Relaxed point defects in Ag17In9 (Cm)

Each is one defect in a periodic cell, named by the atoms that it adds and removes. Nearby atoms may have rearranged, and its site needn't be the most stable one. Unless it was free, the lattice is the bulk crystal's, which may come from another functional.

One Ag vacancy (Ag33In18), relaxed in r2SCAN:
51
Lattice="-7.0695 -7.0321 -0.0038 0 -14.0642 0 -7.1287 -7.0321 9.981" pbc="T T T"
In -1.776 -6.998 0.187
Ag -2.62 -14.207 1.089
Ag -4.513 -6.738 1.109
Ag -4.566 -11.627 1.394
Ag -2.6 -9.5 1.388
Ag -4.539 -16.549 1.456
Ag -2.481 -4.507 1.518
Ag -6.637 -18.622 1.632
Ag -7.127 -9.66 1.734
In -7.093 -15.867 2.596
In -7.022 -12.383 2.686
Ag -7.13 -21.112 2.869
Ag -4.653 -14.043 3.139
In -2.277 -12.155 3.061
Ag -2.352 -7.025 3.078
In -4.731 -8.801 3.217
In -2.421 -16.049 3.317
In -4.536 -5.126 3.483
Ag -9.238 -16.578 4.413
Ag -4.825 -11.488 4.411
Ag -5.062 -16.466 4.564
Ag -7.079 -18.607 4.659
Ag -7.067 -9.522 4.69
Ag -8.993 -11.715 4.761
Ag -7.157 -14.229 4.962
Ag -8.596 -21.096 5.363
Ag -5.68 -7.061 5.41
In -9.827 -14.23 6.049
In -4.616 -13.967 6.202
In -9.557 -18.545 6.4
Ag -4.581 -4.585 6.362
In -9.808 -23.543 6.506
Ag -11.66 -16.557 6.455
In -6.827 -11.471 6.726
In -6.853 -16.706 6.844
Ag -7.083 -19.639 7.495
Ag -7.127 -8.528 7.473
Ag -7.291 -14.09 7.832
Ag -9.417 -12.058 8.049
Ag -9.587 -21.082 8.149
Ag -11.69 -14.03 8.183
Ag -11.536 -18.861 8.426
Ag -9.589 -16.196 8.356
In -12.017 -25.446 9.273
In -9.14 -9.513 9.534
In -12.273 -16.369 9.643
In -8.882 -18.751 9.728
Ag -7.057 -16.419 9.708
Ag -7.076 -11.722 9.703
In -12.282 -21.242 9.827
Ag -7.131 -7.106 9.975

One In vacancy (Ag34In17), relaxed in r2SCAN:
51
Lattice="-7.0695 -7.0321 -0.0038 0 -14.0642 0 -7.1287 -7.0321 9.981" pbc="T T T"
In -5.195 -14.193 -0.002
Ag -7.065 -7.069 0.004
In -1.747 -6.988 0.206
Ag -2.572 -14.35 1.142
Ag -4.503 -6.763 1.104
Ag -4.575 -11.605 1.403
Ag -2.603 -9.492 1.385
Ag -4.559 -16.577 1.491
Ag -2.512 -4.498 1.518
Ag -6.704 -18.591 1.663
Ag -7.295 -9.582 1.675
In -7.115 -15.822 2.62
In -7.052 -12.319 2.68
Ag -7.12 -21.099 2.893
Ag -4.683 -14.044 3.129
In -2.327 -12.201 3.097
Ag -2.377 -7.032 3.102
In -4.762 -8.872 3.189
In -2.485 -16.072 3.469
In -4.579 -5.156 3.489
Ag -9.241 -16.589 4.429
Ag -4.896 -11.56 4.494
Ag -5.101 -16.512 4.553
Ag -7.123 -18.63 4.695
Ag -7.07 -9.517 4.681
Ag -9.056 -11.689 4.76
Ag -7.123 -14.096 4.984
Ag -8.61 -21.106 5.405
Ag -5.687 -7.076 5.428
In -9.83 -14.235 6.044
In -4.541 -14.171 6.216
In -9.593 -18.546 6.434
Ag -4.591 -4.574 6.373
Ag -9.754 -23.551 6.479
Ag -11.682 -16.583 6.486
In -6.939 -11.424 6.741
In -6.834 -16.688 6.849
Ag -7.103 -19.616 7.52
Ag -7.161 -8.532 7.488
Ag -7.207 -14.069 7.857
Ag -9.447 -12.11 8.03
Ag -9.584 -21.084 8.183
Ag -11.724 -14.051 8.179
Ag -9.58 -16.148 8.343
Ag -11.643 -18.984 8.369
In -12.041 -25.468 9.285
In -9.27 -9.568 9.377
In -12.3 -16.406 9.629
Ag -7.082 -16.445 9.712
Ag -7.114 -11.687 9.724
In -8.976 -18.772 9.762

One interstitial H atom (Ag34HIn18), relaxed in r2SCAN with the lattice free:
53
Lattice="-7.1134 -7.0044 0.0109 0.0118 -14.0209 0.0079 -7.1884 -7.0099 10.0478" pbc="T T T"
In -1.881 -6.844 0.107
In -5.861 -13.924 0.56
Ag -3.008 -14.03 0.775
Ag -4.533 -6.746 1.127
Ag -2.633 -9.348 1.32
Ag -4.531 -16.473 1.438
Ag -4.612 -11.444 1.502
H -7.863 -7.876 1.484
Ag -6.592 -18.591 1.588
Ag -2.417 -4.419 1.669
Ag -7.095 -9.648 1.766
In -7.153 -15.965 2.682
Ag -7.006 -7.01 2.946
In -7.022 -12.222 2.986
In -2.198 -12.198 2.953
Ag -2.282 -7.007 3.057
Ag -4.613 -13.989 3.216
In -2.437 -15.947 3.318
In -4.695 -8.768 3.282
In -4.548 -5.131 3.513
Ag -9.326 -16.613 4.421
Ag -4.634 -11.415 4.453
Ag -5.091 -16.429 4.602
Ag -7.112 -18.556 4.668
Ag -7.105 -9.542 4.705
Ag -9.093 -11.77 4.902
Ag -7.243 -14.318 5.039
Ag -8.61 -21.021 5.338
Ag -5.715 -7.083 5.482
In -9.934 -14.272 6.06
In -4.603 -13.873 6.124
Ag -4.638 -4.567 6.393
In -9.789 -23.478 6.45
In -9.61 -18.494 6.546
Ag -11.738 -16.553 6.578
In -6.764 -11.491 6.722
In -6.983 -16.686 6.87
Ag -7.073 -19.579 7.539
Ag -7.161 -8.571 7.522
Ag -7.219 -14.039 7.92
Ag -9.421 -12.069 7.913
Ag -9.489 -21.006 8.076
Ag -11.759 -14.014 8.253
Ag -9.596 -16.083 8.379
Ag -11.832 -22.567 8.549
Ag -11.709 -19.188 8.637
In -12.025 -25.43 9.345
In -12.305 -16.41 9.603
In -9.245 -9.522 9.55
Ag -7.234 -11.528 9.693
In -8.991 -18.642 9.779
Ag -7.172 -16.427 9.804
Ag -7.217 -7.047 9.99

One interstitial S atom (Ag68In36S), relaxed in r2SCAN with the lattice free:
105
Lattice="-0.0362 -14.1678 -0.0611 -7.0044 7.0225 -10.047 14.1605 0.0364 0.01" pbc="T T T"
In 5.328 0.006 -9.973
In -1.844 -7.073 -9.88
In 1.648 -7.084 -9.894
Ag 4.43 -7.192 -9.066
Ag -2.514 -0.115 -8.971
Ag -4.476 -2.634 -8.89
Ag 2.623 0.252 -8.889
Ag -4.527 -6.959 -8.824
Ag 2.567 -4.596 -8.666
Ag 4.517 -2.468 -8.706
Ag -4.481 2.457 -8.68
Ag -2.419 -4.588 -8.572
Ag 4.678 2.501 -8.628
Ag -2.556 4.61 -8.63
Ag 2.655 4.559 -8.639
Ag 7.541 -4.683 -8.393
Ag 0.641 2.468 -8.359
Ag -0.033 -2.667 -8.287
Ag 7.263 4.174 -8.045
In 7.122 1.273 -7.715
In 0.067 -8.921 -7.478
In 7.099 -2.037 -7.419
In 0.078 -5.384 -7.327
Ag -4.778 -0.326 -7.252
Ag 7.079 -7.214 -7.225
Ag -0.034 -0.041 -7.207
In -2.012 2.14 -7.198
Ag -2.307 -7.107 -6.957
In 4.881 -5.205 -7.034
Ag 4.707 -0.056 -6.964
In 4.73 -9.112 -6.872
Ag 2.508 -7.065 -6.908
In 2.358 -1.794 -6.871
In -2.462 -2.087 -6.805
In -4.59 -8.971 -6.668
In -4.44 -5.108 -6.566
In 2.794 2.064 -6.482
Ag 8.606 2.619 -5.804
Ag 2.339 -4.447 -5.709
Ag 4.882 -2.575 -5.66
Ag -1.953 -9.586 -5.547
Ag 2.095 -9.46 -5.465
Ag 7.138 -4.568 -5.408
Ag 0.043 -2.519 -5.367
Ag 9.113 -2.385 -5.35
Ag 5.56 2.291 -5.433
Ag 0.165 2.477 -5.418
S -3.563 1.05 -5.349
Ag 7.041 -9.384 -5.237
Ag -1.85 -4.791 -5.223
Ag -0.009 -7.268 -5.096
Ag 7.004 -0.292 -5.103
Ag 5.556 -7.02 -4.696
Ag 8.546 -7.03 -4.654
Ag 1.54 0.007 -4.684
Ag -1.269 -0.057 -4.622
In -2.694 -7.241 -3.966
In 4.368 -0.092 -4.016
In 2.557 -6.902 -3.921
In 4.586 -9.667 -3.729
Ag 9.609 -9.593 -3.664
In -2.554 -2.456 -3.681
Ag 2.576 -2.479 -3.652
In -2.457 -11.582 -3.555
Ag 2.494 -11.629 -3.637
Ag 9.643 -4.572 -3.615
In 4.635 -4.519 -3.645
In 9.28 -0.005 -3.366
In 0.072 -9.762 -3.31
In 0.367 -4.486 -3.333
In 7.37 -11.526 -3.197
In 7.199 -2.689 -3.178
Ag 7.119 -5.629 -2.589
Ag 0.064 1.446 -2.574
Ag 7.084 -8.536 -2.523
Ag 0.075 -1.525 -2.549
Ag -0.129 -7.104 -2.226
Ag 6.662 -0.074 -2.156
Ag 4.712 -12.099 -1.956
Ag 11.884 -4.932 -1.966
Ag 2.511 -9.118 -1.87
Ag 9.588 -7.091 -1.874
Ag 4.603 -7.034 -1.866
Ag 2.549 -0.024 -1.86
Ag 11.781 0.041 -1.839
Ag 11.629 -9.19 -1.656
Ag 2.726 -4.689 -1.571
Ag 4.557 -2.172 -1.607
Ag 9.719 -11.904 -1.53
Ag 9.786 -2.046 -1.483
In 2.021 -11.743 -0.687
In 9.181 -4.614 -0.656
In 5.15 -9.535 -0.488
Ag 0.073 -4.673 -0.404
Ag 7.041 -11.76 -0.295
In 12.382 -11.756 -0.311
Ag -0.003 -9.468 -0.335
In 8.95 -9.369 -0.339
In 5.381 -4.688 -0.312
In 12.458 -2.388 -0.327
In 1.861 -2.262 -0.281
Ag 7.108 -2.353 -0.24
In 1.845 -7.034 -0.081
Ag 7.089 -7.103 -0.045
Ag 0.011 0.005 -0.022

One interstitial B atom (Ag68BIn36), relaxed in r2SCAN with the lattice free:
105
Lattice="0.0422 -14.0783 -0.0353 -7.0039 7.0351 -9.9724 14.2051 -0.0424 -0.0775" pbc="T T T"
Ag 7.081 6.881 -10.035
In -1.785 -6.978 -9.946
In 5.447 0.076 -9.846
In -5.414 0.037 -9.664
In 1.364 -7.057 -9.423
Ag 4.272 -7.146 -9.244
Ag -2.59 -0.145 -9.057
Ag -4.475 -6.851 -8.896
Ag 2.688 0.238 -8.926
Ag 4.546 -2.409 -8.753
Ag 2.623 -4.531 -8.606
Ag -4.445 -2.511 -8.617
Ag -2.553 4.61 -8.644
Ag 7.675 -4.662 -8.516
Ag -2.366 -4.529 -8.481
Ag -4.512 2.539 -8.522
Ag 0.556 2.383 -8.395
Ag 2.581 4.473 -8.439
Ag 0.138 -2.624 -8.349
Ag 4.78 2.552 -8.32
Ag 7.197 4.35 -8.282
In 7.153 -1.953 -7.499
In -0.002 5.06 -7.285
Ag 7.226 -7.106 -7.186
In 0.179 -5.281 -7.217
In 7.281 1.667 -7.183
In 5.004 -5.218 -7.126
Ag 0.047 -0.064 -7.142
Ag -2.204 -7.082 -7.003
Ag 4.865 -0.046 -6.962
In -2.133 1.892 -7.016
In 4.853 -8.911 -6.885
Ag 2.634 -6.999 -6.792
In -2.276 -1.981 -6.832
In 2.455 -1.753 -6.824
Ag -4.518 0.029 -6.844
In -4.612 -8.807 -6.745
In -4.445 -5.189 -6.535
In 2.67 1.898 -6.5
Ag 2.497 -4.402 -5.66
Ag 4.973 -2.635 -5.713
Ag -2.107 -9.618 -5.551
Ag 9.253 -2.493 -5.633
Ag 9.575 2.563 -5.642
Ag 7.204 -9.608 -5.393
Ag 2.197 -9.428 -5.444
Ag 7.213 -4.569 -5.425
Ag 0.115 -2.507 -5.352
Ag 0.114 2.504 -5.378
Ag -1.819 -4.746 -5.309
Ag 5.272 2.217 -5.173
Ag 0.004 -7.239 -5.052
Ag 7.089 -0.419 -5.085
Ag 5.664 -7.014 -4.736
Ag -1.401 0.109 -4.689
Ag 8.565 -7.104 -4.635
Ag 1.515 -0.014 -4.599
In -2.705 -7.21 -4.027
In 4.441 -0.295 -3.984
In 9.678 0.068 -3.987
In 2.585 -6.831 -3.886
Ag 9.757 -4.66 -3.763
In -2.503 -2.364 -3.803
In 4.602 -9.525 -3.696
Ag 2.595 -11.575 -3.631
Ag 9.702 -9.557 -3.633
In 4.711 -4.483 -3.583
Ag 2.565 -2.525 -3.559
In 11.746 -11.561 -3.543
In 7.601 -11.562 -3.355
In 0.165 -9.68 -3.281
In 0.394 -4.462 -3.321
In 7.427 -2.716 -3.211
Ag 7.153 -8.595 -2.599
Ag 7.21 -5.603 -2.564
Ag 0.081 -1.48 -2.555
Ag 0.12 1.496 -2.488
Ag 4.943 -12.13 -2.189
Ag 0.001 -7.069 -2.152
Ag 7.033 -0.083 -2.175
Ag 12.047 -5.242 -2.131
Ag 4.76 -7.03 -1.96
B 10.717 -3.344 -2.034
Ag 11.926 0.003 -2.037
Ag 9.642 -7.098 -1.879
Ag 11.818 -9.079 -1.767
Ag 2.577 0.003 -1.844
Ag 2.516 -8.826 -1.728
Ag 4.632 -2.174 -1.674
Ag 9.683 -12.451 -1.47
Ag 2.669 -4.957 -1.518
Ag 9.551 -1.488 -1.412
In 2.3 -11.541 -0.701
In 9.24 -4.515 -0.694
In 9.12 -9.535 -0.574
In 5.142 -9.574 -0.542
In 12.309 -2.531 -0.507
Ag 7.091 -11.679 -0.381
In 12.399 -11.719 -0.373
In 1.917 -2.347 -0.418
Ag 0.058 -9.456 -0.314
In 5.299 -4.716 -0.281
Ag 0.034 -4.635 -0.283
Ag 7.065 -2.47 -0.264
Ag 7.126 -7.17 -0.082

One interstitial N atom (Ag68In36N), relaxed in r2SCAN with the lattice free:
105
Lattice="0 -14.1069 0 -6.997 7.0535 -10.0141 7.1413 -7.0535 -10.0248" pbc="T T T"
N 0.083 -7.056 -18.601
Ag 0.345 -11.513 -18.312
Ag 0.345 -2.599 -18.312
In 0.164 -8.829 -17.351
In 0.164 -5.283 -17.351
Ag 0.096 -0.003 -17.174
Ag 2.283 -9.579 -15.593
Ag 2.283 -4.534 -15.593
Ag -1.88 -9.489 -15.459
Ag -1.88 -4.623 -15.459
Ag 0.143 -11.659 -15.332
Ag 0.143 -2.454 -15.332
Ag 0.056 -7.056 -15.032
Ag -1.405 -0.003 -14.692
Ag 1.524 -14.11 -14.589
In -2.593 -7.056 -13.921
In 2.616 -7.056 -13.855
In -2.412 -11.589 -13.616
Ag 2.614 -11.584 -13.58
In -2.412 -2.524 -13.616
Ag 2.614 -2.529 -13.58
In 0.278 -9.664 -13.295
In 0.278 -4.449 -13.295
Ag 0.109 -12.624 -12.533
Ag 0.109 -1.488 -12.533
Ag 0.023 -7.056 -12.143
Ag 2.563 -14.11 -11.865
Ag -4.496 -7.056 -11.863
Ag 4.757 -7.056 -11.904
Ag -2.312 -0.003 -11.898
Ag 4.784 -16.152 -11.805
Ag 4.784 -12.068 -11.805
Ag -2.294 -9.118 -11.815
Ag -2.294 -4.995 -11.815
Ag 2.607 -9.021 -11.611
Ag 2.607 -5.092 -11.611
Ag -4.432 -2.041 -11.628
Ag -4.432 2.035 -11.628
In 2.11 -11.68 -10.532
In -4.92 -4.675 -10.489
In 2.11 -2.433 -10.532
In -4.92 4.67 -10.489
In -1.774 -11.692 -10.376
In -1.774 -2.42 -10.376
In 5.242 -18.763 -10.35
Ag 0.081 -9.469 -10.298
In 5.242 -9.456 -10.35
Ag 0.081 -4.644 -10.298
Ag 7.119 -7.056 -10.034
Ag 0.071 -0.003 -10.021
In 5.329 -14.11 -9.879
In -1.698 -7.056 -9.85
In -5.314 -0.003 -9.847
In 1.638 -7.056 -9.7
Ag 4.438 -7.056 -8.994
Ag -2.609 -0.003 -8.982
Ag 2.646 -14.11 -8.872
Ag -4.45 -7.056 -8.864
Ag 4.572 -16.607 -8.575
Ag 4.572 -11.612 -8.575
Ag 2.573 -9.566 -8.586
Ag -2.476 -9.519 -8.598
Ag -2.476 -4.594 -8.598
Ag 2.573 -4.547 -8.586
Ag -4.46 -2.524 -8.607
Ag -4.46 2.518 -8.607
Ag 0.288 -11.562 -8.316
Ag 0.288 -2.55 -8.316
In 0.068 -8.826 -7.344
In 0.068 -5.287 -7.344
Ag 0.032 -0.003 -7.135
In 4.808 -9.004 -6.873
Ag -2.252 -7.056 -6.942
In 4.808 -5.108 -6.873
In -2.226 -2.02 -6.905
In -2.226 2.014 -6.905
Ag 4.663 -14.11 -6.822
Ag 2.504 -7.056 -6.826
Ag -4.348 -0.003 -6.709
In 2.5 -15.976 -6.626
In 2.5 -12.243 -6.626
In -4.547 -8.866 -6.615
In -4.547 -5.247 -6.615
Ag 2.22 -9.571 -5.543
Ag 2.22 -4.541 -5.543
Ag -1.998 -9.505 -5.416
Ag -1.998 -4.607 -5.416
Ag 0.06 -11.645 -5.315
Ag 0.06 -2.468 -5.315
Ag -0.014 -7.056 -5.051
Ag -1.491 -0.003 -4.685
Ag 1.454 -14.11 -4.573
In -2.699 -7.056 -3.963
In 2.559 -7.056 -3.864
Ag 2.539 -11.595 -3.57
In -2.495 -2.515 -3.57
Ag 2.539 -2.517 -3.57
In -2.495 2.509 -3.57
In 0.211 -9.631 -3.341
In 0.211 -4.482 -3.341
Ag 0.04 -12.608 -2.507
Ag 0.04 -1.504 -2.507
Ag -0.096 -7.056 -2.166
Ag 0.048 -9.629 -0.427
Ag 0.048 -4.483 -0.427

One interstitial F atom (Ag68FIn36), relaxed in r2SCAN with the lattice free:
105
Lattice="-0.0124 -14.1775 -0.0068 -6.9871 7.0778 -10.0242 14.1145 0.0124 0.0007" pbc="T T T"
In 5.378 -0.091 -9.962
Ag 7.094 7.039 -9.999
In -1.779 -7.088 -9.901
In 1.517 -6.982 -9.783
In -5.346 0.06 -9.753
Ag 4.314 -7.121 -9.093
Ag 4.66 2.367 -8.979
Ag -4.465 -6.797 -8.854
Ag -2.573 -0.203 -8.947
Ag 2.632 0.274 -8.886
Ag 2.603 4.73 -8.936
Ag -4.443 -2.507 -8.663
Ag -2.434 -4.581 -8.574
Ag 4.527 -2.5 -8.641
Ag -2.473 4.594 -8.6
Ag 2.508 -4.532 -8.541
Ag -4.533 2.568 -8.519
Ag 7.59 -4.557 -8.368
Ag 0.632 2.47 -8.351
Ag -0.097 -2.61 -8.281
Ag 7.01 4.506 -8.249
In 7.104 -1.836 -7.454
In 0.132 5.131 -7.353
In 0.046 -5.285 -7.234
In 7.038 1.852 -7.241
Ag 7.209 -7.051 -7.113
Ag -0.018 -0.03 -7.139
Ag -2.236 -7.112 -6.967
In 4.9 -5.185 -7.022
Ag 4.826 0 -6.999
In -2.189 1.894 -6.973
F 3.788 3.535 -6.971
Ag 2.366 -7.08 -6.893
Ag -4.649 0.027 -6.88
In -4.642 -8.894 -6.779
In 2.367 -1.795 -6.823
In 4.749 -8.65 -6.728
In -2.428 -2.04 -6.692
In -4.395 -5.115 -6.501
In 2.624 1.697 -6.401
Ag 4.92 -2.609 -5.676
Ag -2.099 -9.671 -5.614
Ag 2.366 -4.45 -5.636
Ag 9.365 2.615 -5.615
Ag 7.14 -4.613 -5.357
Ag 9.087 -2.419 -5.433
Ag 0.113 2.498 -5.386
Ag 7.07 -9.637 -5.339
Ag 0.036 -2.535 -5.324
Ag 2.003 -9.401 -5.214
Ag -0.015 -7.244 -5.059
Ag -1.857 -4.846 -5.11
Ag 7.017 -0.263 -5.082
Ag 5.292 2.125 -4.972
Ag -1.476 -0.002 -4.676
Ag 8.595 -7.096 -4.576
Ag 5.704 -7.033 -4.571
Ag 1.403 -0.086 -4.529
In -2.619 -7.369 -3.904
In 2.607 -6.858 -3.906
In 4.363 -0.326 -3.934
In 9.585 0.186 -3.926
In 4.539 -9.602 -3.684
Ag 9.607 -9.59 -3.611
Ag 9.603 -4.552 -3.588
In 4.619 -4.532 -3.57
In 11.596 -2.502 -3.573
In -2.467 2.516 -3.603
Ag 2.54 2.482 -3.609
Ag 2.526 -2.533 -3.543
In 0.4 -4.473 -3.267
In 7.106 -2.687 -3.25
In 7.469 -11.526 -3.207
In -0.004 -9.792 -3.214
Ag 7.111 -8.592 -2.523
Ag 7.156 -5.615 -2.478
Ag 0.018 -1.532 -2.477
Ag 0.061 1.449 -2.511
Ag 0.06 -7.095 -2.175
Ag 6.958 -0.028 -2.2
Ag 4.791 -12.237 -2.015
Ag 11.907 -5.137 -2.015
Ag 11.701 0.059 -1.916
Ag 2.438 -8.909 -1.792
Ag 9.608 -7.107 -1.816
Ag 4.663 -7.048 -1.847
Ag 9.447 -1.767 -1.792
Ag 2.522 -0.007 -1.796
Ag 11.571 -9.368 -1.598
Ag 4.533 -2.245 -1.577
Ag 9.732 -11.95 -1.418
Ag 2.706 -4.852 -1.431
In 2.159 -11.613 -0.688
In 9.215 -4.533 -0.696
In 5.057 -9.598 -0.543
In 12.178 -2.415 -0.466
In 12.402 -11.822 -0.255
Ag 7.017 -11.698 -0.303
Ag 0.037 -9.505 -0.3
In 8.939 -9.387 -0.291
Ag 0.068 -4.62 -0.318
Ag 7.034 -2.431 -0.276
In 1.911 -2.286 -0.275
In 5.33 -4.779 -0.169
Ag 7.052 -7.162 -0.003
